Relaxed surfaces of Hf2PdSb3 (P-4m2)

Miller indices refer to the conventional cell with roughly a = 3.9 Å, c = 8.5 Å. A slab's termination, or an adsorbate's site, needn't be the most stable one. Unless it was free, the lattice is the bulk crystal's, which may come from another functional.

A (001) slab (8 Hf, 4 Pd and 12 Sb atoms), relaxed in PBEsol:
24
Lattice="3.904 0 0 0 7.808 0 0 0 29.8822" pbc="T T F"
Sb 1.948 0.08 7.206
Sb 1.948 3.987 7.955
Hf 3.9 1.81 8.479
Hf 3.9 6.164 8.49
Pd 3.9 3.984 10.322
Sb 1.948 2.012 10.711
Sb 1.948 5.956 10.723
Pd 3.9 0.081 10.79
Hf 1.948 3.984 12.858
Hf 1.948 0.076 12.973
Sb 3.9 2.056 13.881
Sb 3.9 5.906 13.923
Sb 1.948 0.055 15.946
Sb 1.948 4.009 15.97
Hf 3.9 1.99 16.906
Hf 3.9 5.987 17.012
Sb 1.948 1.91 19.053
Pd 3.9 3.92 19.136
Sb 1.948 5.911 19.197
Pd 3.9 0.089 19.536
Hf 1.948 3.786 21.279
Hf 1.948 7.374 21.623
Sb 3.9 1.66 21.959
Sb 3.9 5.463 22.616

A (111) slab (10 Hf, 5 Pd and 15 Sb atoms), relaxed in PBEsol:
30
Lattice="5.5211 0 0 2.7606 8.8998 0 0 0 26.7523" pbc="T T F"
Sb 4.405 2.524 7.577
Hf 1.659 1.542 7.874
Pd 5.594 7.957 8.039
Sb 2.831 7.937 8.057
Sb 6.743 4.685 8.347
Hf 4.016 5.365 8.848
Hf 4.128 0.791 9.986
Sb 1.357 1.842 10.589
Pd 2.677 7.189 10.673
Sb 5.415 7.199 10.733
Sb 4.1 3.65 11.113
Hf 6.86 4.702 11.347
Hf 4.11 8.842 12.762
Sb 4.118 0.87 12.995
Sb 2.717 6.331 13.376
Pd 5.491 6.331 13.376
Sb 1.358 2.892 13.758
Hf 4.11 3.82 13.99
Hf 6.86 7.96 15.405
Sb 1.339 0.112 15.64
Sb 5.415 5.463 16.019
Pd 2.677 5.473 16.079
Sb 4.118 1.92 16.163
Hf 1.368 2.971 16.767
Hf 4.016 7.297 17.905
Sb 6.743 7.977 18.405
Sb 2.831 4.725 18.695
Pd 5.594 4.705 18.713
Hf 4.419 2.22 18.879
Sb 1.645 1.238 19.176

A (113) slab (12 Hf, 6 Pd and 18 Sb atoms), relaxed in PBEsol:
36
Lattice="5.5211 0 0 2.7606 11.8394 0 0 0 27.3829" pbc="T T F"
Sb 1.583 3.425 7.694
Sb 3.617 6.003 7.985
Hf 4.374 3.256 8.375
Pd 6.24 5.921 8.776
Sb 6.742 8.726 9.221
Sb 4.118 0.699 9.447
Hf 4.005 8.31 9.538
Hf 1.367 1.746 10.174
Pd 2.565 4.442 10.205
Sb 5.297 4.133 10.911
Sb 3.985 10.802 11.257
Hf 6.766 6.663 11.375
Sb 3.982 7.32 12.076
Hf 6.74 11.503 12.128
Pd 5.397 2.167 12.705
Sb 2.638 2.254 12.722
Sb 6.706 8.883 13.345
Hf 3.925 4.751 13.389
Sb 6.705 5.504 14.049
Hf 3.927 9.637 14.006
Sb 5.401 0.293 14.672
Pd 2.639 0.386 14.696
Hf 1.218 2.887 15.267
Sb 3.987 7.068 15.317
Hf 6.772 7.72 16.02
Sb 3.985 3.576 16.138
Sb 5.306 10.249 16.483
Hf 4.138 0.794 17.225
Pd 2.572 9.942 17.188
Sb 1.368 1.839 17.944
Hf 4.013 6.069 17.851
Sb 6.749 5.656 18.171
Pd 6.247 8.463 18.618
Hf 4.38 11.123 19.02
Sb 3.623 8.377 19.404
Sb 7.111 10.956 19.702
